Relaxed structures from a DFT study of these cases:
- a 2-atom Ir cluster on Si(111), with one CH3 on each top Si atom
- a single Ir adatom on Si(111), with one CH3 on each top Si atom
- a 3-atom Ir cluster on Si(111), with one CH3 on each top Si atom
- a 4-atom Ir cluster on Si(111), with one CH3 on each top Si atom
- a 5-atom Ir cluster on Si(111), with one CH3 on each top Si atom
- a 6-atom Ir cluster on Si(111), with one CH3 on each top Si atom

They can include metastable forms and reference structures, such as a clean host or a free molecule. Learned potentials proposed many of the starting structures, and made any amorphous part.

A slab (C9H36Ir4Si54, net moment 7.9 μB), relaxed in r2SCAN+rVV10 with the first 27 atoms held:
103
Lattice="11.531 0 0 -5.7655 9.9861 0 0 0 29.4" pbc="T T F"
H 1.919 1.111 2
H 5.762 1.111 2
H 9.606 1.111 2
H -0.003 4.44 2
H 3.841 4.44 2
H 7.684 4.44 2
H -1.925 7.769 2
H 1.919 7.769 2
H 5.762 7.769 2
Si 1.919 1.111 3.496
Si 5.762 1.111 3.496
Si 9.606 1.111 3.496
Si -0.003 4.44 3.496
Si 3.841 4.44 3.496
Si 7.684 4.44 3.496
Si -1.925 7.769 3.496
Si 1.919 7.769 3.496
Si 5.762 7.769 3.496
Si 3.841 0.002 4.28
Si 7.684 0.002 4.28
Si 11.528 0.002 4.28
Si 1.919 3.33 4.28
Si 5.762 3.33 4.28
Si 9.606 3.33 4.28
Si -0.003 6.659 4.28
Si 3.841 6.659 4.28
Si 7.684 6.659 4.28
Si 3.837 -0.001 6.63
Si 7.68 0.004 6.633
Si 11.524 0.004 6.633
Si 1.914 3.332 6.63
Si 5.759 3.332 6.63
Si 9.602 3.333 6.633
Si -3.846 6.663 6.629
Si -0.01 6.663 6.63
Si 3.837 6.663 6.63
Si -0.008 2.224 7.428
Si 3.836 2.218 7.416
Si 7.679 2.224 7.429
Si -1.929 5.552 7.43
Si 1.91 5.555 7.416
Si 5.763 5.555 7.415
Si -3.852 8.881 7.43
Si -0.007 8.881 7.431
Si 3.836 8.881 7.428
Si -0.01 2.227 9.78
Si 3.834 2.219 9.762
Si 7.677 2.227 9.782
Si -1.932 5.555 9.783
Si 1.907 5.559 9.762
Si 5.763 5.56 9.761
Si -3.854 8.885 9.783
Si -0.008 8.885 9.784
Si 3.834 8.884 9.781
Si 3.834 4.446 10.521
Si 1.913 1.121 10.579
Si 5.752 1.12 10.581
Si 9.598 1.117 10.579
Si -0.008 4.447 10.576
Si 7.673 4.447 10.581
Si -1.933 7.775 10.58
Si 1.912 7.772 10.58
Si 5.753 7.772 10.578
C 3.839 4.441 12.409
C 1.91 1.125 12.485
C 5.738 1.127 12.486
C 9.593 1.115 12.484
C 0 4.448 12.482
C 7.661 4.448 12.486
C -1.938 7.773 12.484
C 1.909 7.761 12.486
C 5.742 7.759 12.484
H 4.457 3.633 12.803
H 2.834 4.311 12.814
H 4.231 5.378 12.811
H 2.513 0.304 12.878
H 6.358 0.321 12.884
H 10.198 0.295 12.874
H 0.897 1.015 12.876
H 4.726 0.997 12.873
H 8.579 1.001 12.872
H 9.999 2.05 12.876
H 2.321 2.059 12.878
H 6.122 2.071 12.878
H 0.628 3.644 12.871
H 8.278 3.638 12.879
H -1.007 4.316 12.882
H 6.648 4.319 12.877
H 0.394 5.391 12.867
H 8.052 5.388 12.878
H 2.509 6.935 12.878
H 6.361 6.948 12.874
H -1.312 6.969 12.875
H -2.948 7.631 12.873
H 4.73 7.617 12.87
H 0.896 7.651 12.876
H -1.557 8.717 12.877
H 2.32 8.691 12.882
H 6.126 8.699 12.884
Ir 1.999 5.04 15.64
Ir 3.061 2.985 15.741
Ir 4.051 6.104 15.73
Ir 5.114 4.051 15.832

A slab (C9H36Ir4Si54, net moment 7.8 μB), relaxed in r2SCAN+rVV10 with the first 27 atoms held:
103
Lattice="11.531 0 0 -5.7655 9.9861 0 0 0 29.4" pbc="T T F"
H 1.919 1.111 2
H 5.762 1.111 2
H 9.606 1.111 2
H -0.003 4.44 2
H 3.841 4.44 2
H 7.684 4.44 2
H -1.925 7.769 2
H 1.919 7.769 2
H 5.762 7.769 2
Si 1.919 1.111 3.496
Si 5.762 1.111 3.496
Si 9.606 1.111 3.496
Si -0.003 4.44 3.496
Si 3.841 4.44 3.496
Si 7.684 4.44 3.496
Si -1.925 7.769 3.496
Si 1.919 7.769 3.496
Si 5.762 7.769 3.496
Si 3.841 0.002 4.28
Si 7.684 0.002 4.28
Si 11.528 0.002 4.28
Si 1.919 3.33 4.28
Si 5.762 3.33 4.28
Si 9.606 3.33 4.28
Si -0.003 6.659 4.28
Si 3.841 6.659 4.28
Si 7.684 6.659 4.28
Si 3.841 0.002 6.63
Si 7.684 0.002 6.63
Si 1.92 3.33 6.627
Si 5.763 3.33 6.63
Si 9.605 3.33 6.627
Si -0.003 6.66 6.627
Si 3.843 6.661 6.627
Si 7.681 6.661 6.627
Si 5.762 9.984 6.626
Si -0.004 2.216 7.407
Si 3.84 2.221 7.419
Si 7.684 2.221 7.42
Si 5.762 5.549 7.42
Si -1.93 5.552 7.407
Si 1.922 5.552 7.408
Si -3.847 8.879 7.421
Si -0.003 8.878 7.418
Si 3.84 8.879 7.42
Si -0.003 2.216 9.75
Si 3.841 2.221 9.769
Si 7.686 2.222 9.77
Si 5.763 5.548 9.771
Si -1.929 5.552 9.751
Si 1.923 5.552 9.752
Si -3.845 8.879 9.772
Si -0.003 8.877 9.768
Si 3.84 8.881 9.772
Si -0.004 4.44 10.515
Si 1.916 1.115 10.562
Si 5.763 1.111 10.561
Si 9.61 1.116 10.564
Si 3.837 4.44 10.561
Si 7.688 4.441 10.563
Si -1.923 7.765 10.562
Si 1.918 7.766 10.561
Si 5.762 7.769 10.563
C -0.016 4.428 12.401
C 1.907 1.125 12.467
C 5.761 1.11 12.464
C 9.614 1.122 12.468
C 3.826 4.442 12.465
C 7.695 4.444 12.467
C -1.922 7.758 12.466
C 1.912 7.753 12.464
C 5.759 7.768 12.466
H 0.586 3.611 12.804
H -1.028 4.307 12.793
H 0.381 5.356 12.819
H 2.518 0.314 12.867
H 6.385 0.305 12.857
H 10.225 0.307 12.861
H 0.894 1.004 12.854
H 4.751 0.971 12.855
H 8.603 0.998 12.86
H 2.298 2.067 12.859
H 6.144 2.053 12.857
H 10.014 2.058 12.864
H 4.423 3.621 12.865
H 8.309 3.631 12.86
H 2.81 4.339 12.857
H 6.684 4.323 12.862
H 4.236 5.375 12.857
H 8.099 5.379 12.859
H -1.314 6.94 12.862
H 2.514 6.93 12.856
H 6.385 6.965 12.859
H -2.933 7.642 12.86
H 0.9 7.625 12.856
H 4.749 7.626 12.856
H -1.516 8.692 12.86
H 2.313 8.685 12.869
H 6.14 8.712 12.859
Ir 1.846 5.282 15.621
Ir -0.191 6.378 15.658
Ir 0.754 3.248 15.796
Ir -1.285 4.344 15.83

A slab (C9H36Ir4Si54, net moment 7.8 μB), relaxed in r2SCAN+rVV10 with the first 27 atoms held:
103
Lattice="11.531 0 0 -5.7655 9.9861 0 0 0 29.4" pbc="T T F"
H 1.919 1.111 2
H 5.762 1.111 2
H 9.606 1.111 2
H -0.003 4.44 2
H 3.841 4.44 2
H 7.684 4.44 2
H -1.925 7.769 2
H 1.919 7.769 2
H 5.762 7.769 2
Si 1.919 1.111 3.496
Si 5.762 1.111 3.496
Si 9.606 1.111 3.496
Si -0.003 4.44 3.496
Si 3.841 4.44 3.496
Si 7.684 4.44 3.496
Si -1.925 7.769 3.496
Si 1.919 7.769 3.496
Si 5.762 7.769 3.496
Si 3.841 0.002 4.28
Si 7.684 0.002 4.28
Si 11.528 0.002 4.28
Si 1.919 3.33 4.28
Si 5.762 3.33 4.28
Si 9.606 3.33 4.28
Si -0.003 6.659 4.28
Si 3.841 6.659 4.28
Si 7.684 6.659 4.28
Si 3.84 0.003 6.629
Si 7.687 0.004 6.627
Si 11.525 0.003 6.628
Si 1.918 3.331 6.631
Si 5.762 3.33 6.631
Si 9.605 3.327 6.627
Si -0.003 6.659 6.628
Si 3.84 6.659 6.631
Si 7.683 6.659 6.629
Si -0.004 2.221 7.42
Si 3.839 2.221 7.419
Si 7.683 2.221 7.421
Si -1.927 5.545 7.407
Si 5.761 5.55 7.418
Si 1.917 5.55 7.419
Si -3.852 8.881 7.409
Si 0 8.881 7.407
Si 3.839 8.879 7.42
Si -0.002 2.223 9.773
Si 3.84 2.221 9.77
Si 7.682 2.223 9.773
Si -1.926 5.546 9.752
Si 1.917 5.552 9.771
Si 5.762 5.551 9.77
Si -3.851 8.882 9.754
Si 0 8.881 9.751
Si 3.839 8.877 9.773
Si -1.925 7.77 10.516
Si 1.919 1.109 10.562
Si 5.759 1.109 10.561
Si 9.605 1.113 10.563
Si -0.008 4.444 10.564
Si 3.839 4.441 10.561
Si 7.685 4.444 10.562
Si 1.912 7.771 10.565
Si 5.764 7.771 10.561
C -1.911 7.763 12.402
C 1.922 1.099 12.466
C 5.755 1.096 12.466
C 9.607 1.113 12.466
C 3.837 4.439 12.465
C 7.688 4.45 12.466
C -0.014 4.452 12.468
C 1.904 7.773 12.47
C 5.775 7.772 12.464
H -1.296 6.951 12.798
H -2.913 7.636 12.818
H -1.513 8.694 12.811
H 2.516 0.27 12.862
H 6.383 0.292 12.856
H 10.234 0.311 12.86
H 4.747 0.94 12.856
H 0.908 0.991 12.857
H 8.598 0.973 12.858
H 2.337 2.026 12.867
H 6.13 2.039 12.867
H 9.989 2.058 12.858
H 0.589 3.635 12.867
H 4.448 3.625 12.858
H 8.296 3.635 12.864
H -1.028 4.342 12.858
H 2.824 4.314 12.853
H 6.675 4.331 12.857
H 0.386 5.389 12.861
H 4.234 5.376 12.86
H 8.088 5.387 12.865
H 2.502 6.949 12.864
H 6.406 6.973 12.86
H 4.769 7.636 12.865
H 0.89 7.668 12.863
H 2.319 8.703 12.863
H 6.168 8.714 12.857
Ir -3.683 8.86 15.609
Ir -3.357 6.57 15.692
Ir -1.07 6.901 15.846
Ir -1.399 9.193 15.784

A slab (C9H36Ir4Si54, net moment 2 μB), relaxed in r2SCAN+rVV10 with the first 27 atoms held:
103
Lattice="11.531 0 0 -5.7655 9.9861 0 0 0 29.4" pbc="T T F"
H 1.919 1.111 2
H 5.762 1.111 2
H 9.606 1.111 2
H -0.003 4.44 2
H 3.841 4.44 2
H 7.684 4.44 2
H -1.925 7.769 2
H 1.919 7.769 2
H 5.762 7.769 2
Si 1.919 1.111 3.496
Si 5.762 1.111 3.496
Si 9.606 1.111 3.496
Si -0.003 4.44 3.496
Si 3.841 4.44 3.496
Si 7.684 4.44 3.496
Si -1.925 7.769 3.496
Si 1.919 7.769 3.496
Si 5.762 7.769 3.496
Si 3.841 0.002 4.28
Si 7.684 0.002 4.28
Si 11.528 0.002 4.28
Si 1.919 3.33 4.28
Si 5.762 3.33 4.28
Si 9.606 3.33 4.28
Si -0.003 6.659 4.28
Si 3.841 6.659 4.28
Si 7.684 6.659 4.28
Si 0.002 -0.001 6.636
Si 7.679 0.009 6.625
Si 1.919 3.332 6.631
Si 5.763 3.329 6.625
Si 9.601 3.332 6.626
Si -0.005 6.659 6.63
Si 3.835 6.661 6.63
Si 7.683 6.662 6.635
Si -1.929 9.983 6.635
Si -0.008 2.224 7.402
Si 3.843 2.219 7.404
Si 7.682 2.224 7.417
Si -1.928 5.548 7.411
Si 5.758 5.547 7.402
Si 1.916 5.55 7.416
Si -3.847 8.876 7.446
Si -0.001 8.879 7.408
Si 3.833 8.886 7.4
Si 3.817 8.89 9.747
Si -0.022 2.237 9.751
Si 3.858 2.226 9.753
Si 7.681 2.225 9.77
Si 5.762 5.525 9.75
Si -1.927 5.55 9.759
Si 1.915 5.552 9.769
Si -3.834 8.867 9.82
Si -0.002 8.88 9.755
Si 1.914 1.14 10.5
Si 5.729 7.752 10.491
Si 5.766 1.104 10.563
Si 9.603 1.118 10.562
Si -0.008 4.447 10.561
Si 3.834 4.438 10.557
Si 7.686 4.444 10.565
Si -1.893 7.754 10.577
Si 1.912 7.771 10.56
C 1.915 1.273 12.42
C 5.539 7.754 12.399
C 5.791 1.089 12.466
C 9.587 1.188 12.465
C -0.019 4.448 12.467
C 3.829 4.401 12.465
C 7.639 4.474 12.466
C -1.755 7.678 12.459
C 1.935 7.779 12.466
H 2.703 0.477 12.7
H 2.249 2.26 12.74
H 4.567 7.381 12.711
H 5.617 8.81 12.721
H 6.459 0.308 12.832
H 8.575 1.046 12.848
H 0.898 1.081 12.791
H 9.935 2.163 12.81
H 4.357 3.523 12.841
H 6.622 4.307 12.826
H 2.808 4.37 12.85
H -1.086 6.87 12.753
H 6.404 7.105 12.778
H 10.22 0.434 12.936
H 4.806 0.888 12.894
H 6.144 2.042 12.863
H 0.496 3.577 12.874
H 8.271 3.694 12.894
H -1.04 4.438 12.852
H 0.472 5.339 12.862
H 4.312 5.28 12.892
H 7.977 5.434 12.865
H 2.46 6.905 12.857
H -2.724 7.501 12.947
H 0.923 7.763 12.869
H -1.374 8.609 12.882
H 2.435 8.668 12.854
Ir 6.773 8.086 14.39
Ir 2.192 0.124 14.463
Ir -3.9 7.534 16.435
Ir -2.736 9.53 16.513

A slab (C9H36Ir4Si54, net moment 2 μB), relaxed in r2SCAN+rVV10 with the first 27 atoms held:
103
Lattice="11.531 0 0 -5.7655 9.9861 0 0 0 29.4" pbc="T T F"
H 1.919 1.111 2
H 5.762 1.111 2
H 9.606 1.111 2
H -0.003 4.44 2
H 3.841 4.44 2
H 7.684 4.44 2
H -1.925 7.769 2
H 1.919 7.769 2
H 5.762 7.769 2
Si 1.919 1.111 3.496
Si 5.762 1.111 3.496
Si 9.606 1.111 3.496
Si -0.003 4.44 3.496
Si 3.841 4.44 3.496
Si 7.684 4.44 3.496
Si -1.925 7.769 3.496
Si 1.919 7.769 3.496
Si 5.762 7.769 3.496
Si 3.841 0.002 4.28
Si 7.684 0.002 4.28
Si 11.528 0.002 4.28
Si 1.919 3.33 4.28
Si 5.762 3.33 4.28
Si 9.606 3.33 4.28
Si -0.003 6.659 4.28
Si 3.841 6.659 4.28
Si 7.684 6.659 4.28
Si -0.002 0.004 6.632
Si 3.841 -0.001 6.627
Si 7.681 0.003 6.627
Si -1.917 3.327 6.632
Si 1.918 3.324 6.631
Si 5.76 3.335 6.622
Si 0 6.66 6.627
Si 3.844 6.657 6.622
Si 7.681 6.659 6.622
Si 0.001 2.217 7.445
Si 3.846 2.219 7.406
Si 7.681 2.227 7.398
Si 1.924 5.547 7.401
Si -1.927 5.552 7.397
Si 5.763 5.55 7.414
Si -3.847 8.874 7.407
Si -0.003 8.877 7.415
Si 3.839 8.875 7.401
Si 3.845 2.219 9.75
Si 7.663 2.231 9.743
Si -1.94 5.564 9.741
Si 1.941 5.553 9.746
Si 3.843 8.854 9.747
Si 0.015 2.212 9.816
Si 5.761 5.551 9.763
Si -3.846 8.875 9.752
Si -0.003 8.877 9.765
Si 9.579 1.097 10.487
Si -0.003 4.471 10.496
Si 1.955 1.091 10.573
Si 5.762 1.109 10.557
Si 3.848 4.429 10.559
Si 7.685 4.446 10.555
Si -1.927 7.773 10.557
Si 1.917 7.763 10.554
Si 5.768 7.769 10.56
C 9.415 1.075 12.399
C -0.024 4.613 12.41
C 2.109 0.996 12.451
C 5.801 1.117 12.462
C 3.875 4.405 12.46
C 7.675 4.513 12.458
C 1.911 7.713 12.461
C -1.94 7.771 12.464
C 5.723 7.787 12.46
H 2.803 0.201 12.723
H 10.297 0.442 12.749
H 8.464 0.656 12.719
H 9.47 2.126 12.736
H 0.793 3.833 12.696
H 0.275 5.608 12.737
H 6.339 0.248 12.845
H 6.298 2.011 12.843
H 4.554 3.631 12.821
H -1.036 4.397 12.777
H 6.667 4.362 12.848
H 8.018 5.49 12.803
H 2.426 6.825 12.831
H 4.708 7.611 12.823
H 0.89 7.694 12.847
H -2.961 7.784 12.849
H 1.152 0.787 12.947
H 4.794 1.092 12.88
H 2.47 1.931 12.884
H 8.318 3.763 12.922
H 2.893 4.186 12.888
H 4.214 5.361 12.864
H -1.443 6.89 12.87
H 6.362 7.009 12.882
H 2.407 8.581 12.896
H -1.43 8.652 12.858
H 6.055 8.746 12.866
Ir 10.612 1.351 14.432
Ir 0.28 3.366 14.401
Ir 1.19 2.829 16.43
Ir 0.005 0.844 16.461

A slab (C9H36Ir4Si54, net moment 4.3 μB), relaxed in PBEsol with the first 27 atoms held:
103
Lattice="11.531 0 0 -5.7655 9.9861 0 0 0 29.4" pbc="T T F"
H 1.919 1.111 2
H 5.762 1.111 2
H 9.606 1.111 2
H -0.003 4.44 2
H 3.841 4.44 2
H 7.684 4.44 2
H -1.925 7.769 2
H 1.919 7.769 2
H 5.762 7.769 2
Si 1.919 1.111 3.496
Si 5.762 1.111 3.496
Si 9.606 1.111 3.496
Si -0.003 4.44 3.496
Si 3.841 4.44 3.496
Si 7.684 4.44 3.496
Si -1.925 7.769 3.496
Si 1.919 7.769 3.496
Si 5.762 7.769 3.496
Si 3.841 0.002 4.28
Si 7.684 0.002 4.28
Si 11.528 0.002 4.28
Si 1.919 3.33 4.28
Si 5.762 3.33 4.28
Si 9.606 3.33 4.28
Si -0.003 6.659 4.28
Si 3.841 6.659 4.28
Si 7.684 6.659 4.28
Si 3.841 0.002 6.626
Si 7.684 0.002 6.625
Si 1.919 3.33 6.624
Si 5.762 3.33 6.625
Si 9.606 3.33 6.624
Si -0.003 6.659 6.624
Si 3.842 6.66 6.624
Si 7.682 6.66 6.623
Si 5.763 9.984 6.623
Si -0.003 2.216 7.404
Si 3.84 2.221 7.414
Si 7.685 2.221 7.413
Si 5.762 5.549 7.413
Si -1.928 5.552 7.407
Si 1.921 5.55 7.407
Si -3.845 8.878 7.414
Si -0.003 8.878 7.414
Si 3.84 8.878 7.413
Si -0.002 2.217 9.745
Si -1.926 5.549 9.749
Si 3.84 2.221 9.76
Si 7.686 2.221 9.759
Si 5.761 5.547 9.759
Si 1.92 5.55 9.75
Si -3.843 8.877 9.761
Si -0.002 8.876 9.76
Si 3.839 8.88 9.759
Si 5.763 1.111 10.55
Si -0.003 4.436 10.525
Si 5.763 7.769 10.549
Si 1.917 1.113 10.553
Si 9.61 1.113 10.554
Si 3.837 4.441 10.556
Si 7.686 4.441 10.553
Si -1.921 7.764 10.558
Si 1.919 7.766 10.555
C -0.019 4.42 12.411
C 1.91 1.12 12.454
C 5.763 1.113 12.452
C 9.61 1.11 12.455
C 7.688 4.447 12.454
C 3.847 4.451 12.459
C -1.93 7.779 12.46
C 1.92 7.76 12.455
C 5.761 7.77 12.451
H 6.411 0.315 12.846
H 10.249 0.303 12.845
H 0.893 0.96 12.847
H 4.748 0.952 12.845
H 8.593 0.953 12.846
H 6.131 2.074 12.844
H 0.618 3.619 12.821
H -1.035 4.256 12.804
H 6.672 4.293 12.849
H 0.342 5.37 12.842
H 4.251 5.403 12.836
H 8.064 5.406 12.845
H 6.416 6.977 12.845
H -2.95 7.628 12.847
H 4.747 7.6 12.844
H -1.564 8.746 12.838
H 6.121 8.733 12.843
H 2.557 0.324 12.854
H 2.266 2.084 12.852
H 9.986 2.062 12.864
H 4.475 3.636 12.852
H 8.335 3.652 12.858
H 2.832 4.332 12.878
H -1.287 6.987 12.887
H 2.556 6.952 12.853
H 0.908 7.593 12.86
H 2.294 8.716 12.854
Ir -0.17 6.316 15.639
Ir 1.834 5.247 15.655
Ir 0.755 3.228 15.866
Ir -1.247 4.294 15.851

A slab (C9H36Ir4Si54, net moment 4.3 μB), relaxed in rev-vdW-DF2 with the first 27 atoms held:
103
Lattice="11.531 0 0 -5.7655 9.9861 0 0 0 29.4" pbc="T T F"
H 1.919 1.111 2
H 5.762 1.111 2
H 9.606 1.111 2
H -0.003 4.44 2
H 3.841 4.44 2
H 7.684 4.44 2
H -1.925 7.769 2
H 1.919 7.769 2
H 5.762 7.769 2
Si 1.919 1.111 3.496
Si 5.762 1.111 3.496
Si 9.606 1.111 3.496
Si -0.003 4.44 3.496
Si 3.841 4.44 3.496
Si 7.684 4.44 3.496
Si -1.925 7.769 3.496
Si 1.919 7.769 3.496
Si 5.762 7.769 3.496
Si 3.841 0.002 4.28
Si 7.684 0.002 4.28
Si 11.528 0.002 4.28
Si 1.919 3.33 4.28
Si 5.762 3.33 4.28
Si 9.606 3.33 4.28
Si -0.003 6.659 4.28
Si 3.841 6.659 4.28
Si 7.684 6.659 4.28
Si 3.841 0.002 6.637
Si 7.684 0.002 6.637
Si 11.528 -0.001 6.634
Si 1.92 3.33 6.635
Si 5.763 3.33 6.637
Si 9.606 3.33 6.635
Si -0.003 6.66 6.635
Si 3.843 6.661 6.635
Si 7.682 6.66 6.635
Si -0.003 2.218 7.427
Si 3.841 2.221 7.435
Si 7.685 2.221 7.436
Si 5.763 5.55 7.435
Si -1.927 5.551 7.428
Si 1.922 5.551 7.428
Si -3.847 8.879 7.435
Si -0.003 8.878 7.435
Si 3.841 8.879 7.436
Si -0.002 2.218 9.779
Si 3.841 2.221 9.791
Si 7.686 2.221 9.793
Si 5.763 5.548 9.792
Si -1.926 5.551 9.78
Si 1.922 5.552 9.781
Si -3.845 8.878 9.792
Si -0.002 8.877 9.791
Si 3.84 8.88 9.793
Si 1.917 1.113 10.59
Si 5.764 1.111 10.59
Si 9.61 1.114 10.595
Si -0.002 4.44 10.562
Si 3.839 4.44 10.59
Si 7.687 4.441 10.591
Si -1.923 7.766 10.591
Si 1.92 7.767 10.592
Si 5.762 7.769 10.59
C 1.916 1.12 12.502
C 5.764 1.111 12.503
C 9.613 1.119 12.507
C -0.008 4.434 12.459
C 3.839 4.441 12.502
C 7.691 4.446 12.504
C -1.927 7.769 12.503
C 1.918 7.763 12.503
C 5.76 7.769 12.503
H 2.55 0.315 12.9
H 6.399 0.304 12.898
H 10.239 0.306 12.901
H 0.9 0.98 12.899
H 4.749 0.964 12.898
H 8.597 0.98 12.902
H 2.292 2.076 12.895
H 6.146 2.064 12.897
H 10.004 2.065 12.907
H 0.62 3.628 12.866
H 4.454 3.62 12.896
H 8.324 3.641 12.905
H -1.022 4.286 12.859
H 2.822 4.327 12.906
H 6.674 4.308 12.9
H 0.369 5.381 12.872
H 4.245 5.385 12.894
H 8.081 5.397 12.895
H 2.542 6.95 12.902
H -1.3 6.962 12.911
H 6.4 6.966 12.898
H -2.945 7.633 12.894
H 0.905 7.62 12.904
H 4.746 7.616 12.897
H -1.54 8.72 12.894
H 2.308 8.712 12.9
H 6.135 8.724 12.897
Ir 1.755 5.181 15.853
Ir -0.256 6.257 15.853
Ir 0.659 3.127 15.973
Ir -1.355 4.204 15.976

A slab (C9H36Ir4Si54, net moment 2 μB), relaxed in PBEsol with the first 27 atoms held:
103
Lattice="11.531 0 0 -5.7655 9.9861 0 0 0 29.4" pbc="T T F"
H 1.919 1.111 2
H 5.762 1.111 2
H 9.606 1.111 2
H -0.003 4.44 2
H 3.841 4.44 2
H 7.684 4.44 2
H -1.925 7.769 2
H 1.919 7.769 2
H 5.762 7.769 2
Si 1.919 1.111 3.496
Si 5.762 1.111 3.496
Si 9.606 1.111 3.496
Si -0.003 4.44 3.496
Si 3.841 4.44 3.496
Si 7.684 4.44 3.496
Si -1.925 7.769 3.496
Si 1.919 7.769 3.496
Si 5.762 7.769 3.496
Si 3.841 0.002 4.28
Si 7.684 0.002 4.28
Si 11.528 0.002 4.28
Si 1.919 3.33 4.28
Si 5.762 3.33 4.28
Si 9.606 3.33 4.28
Si -0.003 6.659 4.28
Si 3.841 6.659 4.28
Si 7.684 6.659 4.28
Si 7.681 0.007 6.62
Si 1.922 3.332 6.625
Si 5.766 3.329 6.62
Si 9.602 3.331 6.621
Si -3.847 6.665 6.63
Si -0.005 6.658 6.624
Si 3.837 6.662 6.625
Si -5.76 9.985 6.631
Si -1.928 9.981 6.63
Si -0.005 2.223 7.394
Si 3.846 2.218 7.395
Si 7.684 2.223 7.41
Si -1.927 5.547 7.402
Si 5.76 5.547 7.394
Si 1.917 5.55 7.407
Si 0 8.877 7.401
Si 3.837 8.886 7.395
Si -3.845 8.877 7.45
Si -0.018 2.235 9.738
Si 3.865 2.225 9.739
Si -1.927 5.547 9.745
Si 5.765 5.521 9.737
Si -0.003 8.875 9.743
Si 3.817 8.887 9.739
Si 7.684 2.221 9.758
Si 1.917 5.549 9.753
Si -3.831 8.868 9.823
Si 1.922 1.146 10.496
Si -0.007 4.447 10.548
Si 3.836 4.437 10.543
Si 5.73 7.747 10.485
Si 1.912 7.766 10.548
Si 5.77 1.099 10.553
Si 9.608 1.116 10.552
Si 7.689 4.439 10.553
Si -1.892 7.747 10.573
C 1.901 1.325 12.413
C 3.83 4.399 12.449
C 5.531 7.751 12.396
C 5.802 1.075 12.453
C 9.596 1.2 12.453
C -0.018 4.457 12.453
C 7.633 4.465 12.451
C -1.748 7.659 12.453
C 1.933 7.772 12.452
H 2.756 0.532 12.688
H 2.207 2.338 12.712
H -1.053 6.854 12.737
H 6.474 7.138 12.742
H 4.574 7.317 12.71
H 5.537 8.83 12.7
H 6.53 0.328 12.807
H 8.588 1 12.848
H 0.865 1.129 12.765
H 9.888 2.21 12.782
H 4.382 3.526 12.829
H 6.619 4.226 12.809
H 2.8 4.349 12.837
H -1.047 4.423 12.843
H 0.454 5.373 12.841
H 2.493 6.908 12.844
H 2.408 8.687 12.842
H 10.286 0.49 12.937
H 4.826 0.803 12.893
H 6.101 2.054 12.859
H 0.527 3.595 12.867
H 8.322 3.723 12.884
H 4.299 5.298 12.878
H 7.905 5.455 12.857
H -2.722 7.461 12.948
H 0.912 7.722 12.858
H -1.384 8.605 12.883
Ir 2.15 0.112 14.331
Ir 6.727 8.1 14.308
Ir -4.06 7.655 16.425
Ir -2.891 9.619 16.45

A slab (C9H36Ir4Si54, net moment 2 μB), relaxed in rev-vdW-DF2 with the first 27 atoms held:
103
Lattice="11.531 0 0 -5.7655 9.9861 0 0 0 29.4" pbc="T T F"
H 1.919 1.111 2
H 5.762 1.111 2
H 9.606 1.111 2
H -0.003 4.44 2
H 3.841 4.44 2
H 7.684 4.44 2
H -1.925 7.769 2
H 1.919 7.769 2
H 5.762 7.769 2
Si 1.919 1.111 3.496
Si 5.762 1.111 3.496
Si 9.606 1.111 3.496
Si -0.003 4.44 3.496
Si 3.841 4.44 3.496
Si 7.684 4.44 3.496
Si -1.925 7.769 3.496
Si 1.919 7.769 3.496
Si 5.762 7.769 3.496
Si 3.841 0.002 4.28
Si 7.684 0.002 4.28
Si 11.528 0.002 4.28
Si 1.919 3.33 4.28
Si 5.762 3.33 4.28
Si 9.606 3.33 4.28
Si -0.003 6.659 4.28
Si 3.841 6.659 4.28
Si 7.684 6.659 4.28
Si 0.004 -0.001 6.642
Si 7.681 0.008 6.63
Si 1.921 3.332 6.636
Si 5.764 3.329 6.631
Si 9.602 3.331 6.631
Si -3.847 6.663 6.641
Si -0.003 6.658 6.636
Si 3.837 6.661 6.636
Si -1.927 9.982 6.641
Si -0.005 2.223 7.417
Si 3.844 2.219 7.42
Si 7.684 2.223 7.431
Si -1.926 5.546 7.424
Si 1.918 5.55 7.433
Si 5.76 5.547 7.418
Si 0.002 8.878 7.423
Si 3.837 8.886 7.416
Si -3.845 8.876 7.465
Si -0.018 2.234 9.77
Si 3.862 2.224 9.774
Si 7.683 2.222 9.789
Si -1.925 5.545 9.776
Si 1.918 5.55 9.791
Si 5.764 5.523 9.772
Si -3.828 8.867 9.846
Si 0.001 8.877 9.774
Si 3.82 8.888 9.77
Si 1.919 1.139 10.535
Si 5.735 7.75 10.522
Si 5.769 1.101 10.59
Si 9.606 1.117 10.588
Si -0.006 4.444 10.589
Si 3.837 4.436 10.586
Si 7.689 4.44 10.59
Si -1.888 7.747 10.602
Si 1.917 7.768 10.588
C 5.546 7.755 12.442
C 5.793 1.083 12.5
C 9.592 1.191 12.5
C 1.891 1.296 12.462
C 3.835 4.397 12.503
C -0.018 4.45 12.505
C 7.642 4.469 12.5
C -1.749 7.665 12.49
C 1.943 7.781 12.504
H 2.702 0.507 12.761
H 0.864 1.102 12.819
H 9.91 2.186 12.843
H 2.206 2.299 12.775
H -1.056 6.865 12.783
H 6.443 7.128 12.811
H 4.583 7.342 12.755
H 5.584 8.82 12.76
H 6.491 0.319 12.87
H 4.807 0.847 12.929
H 8.582 1.012 12.893
H 6.115 2.054 12.903
H 4.377 3.518 12.881
H 0.511 3.581 12.917
H 8.307 3.708 12.931
H 6.625 4.266 12.866
H -1.046 4.432 12.894
H 2.808 4.358 12.895
H 4.316 5.288 12.93
H 0.468 5.355 12.897
H 7.949 5.447 12.9
H 2.489 6.911 12.898
H 0.925 7.749 12.916
H -1.387 8.61 12.919
H 2.434 8.687 12.889
H 10.261 0.457 12.972
H -2.719 7.462 12.979
Ir 2.18 0.085 14.5
Ir 6.747 8.062 14.467
Ir -3.965 7.562 16.556
Ir -2.771 9.535 16.585
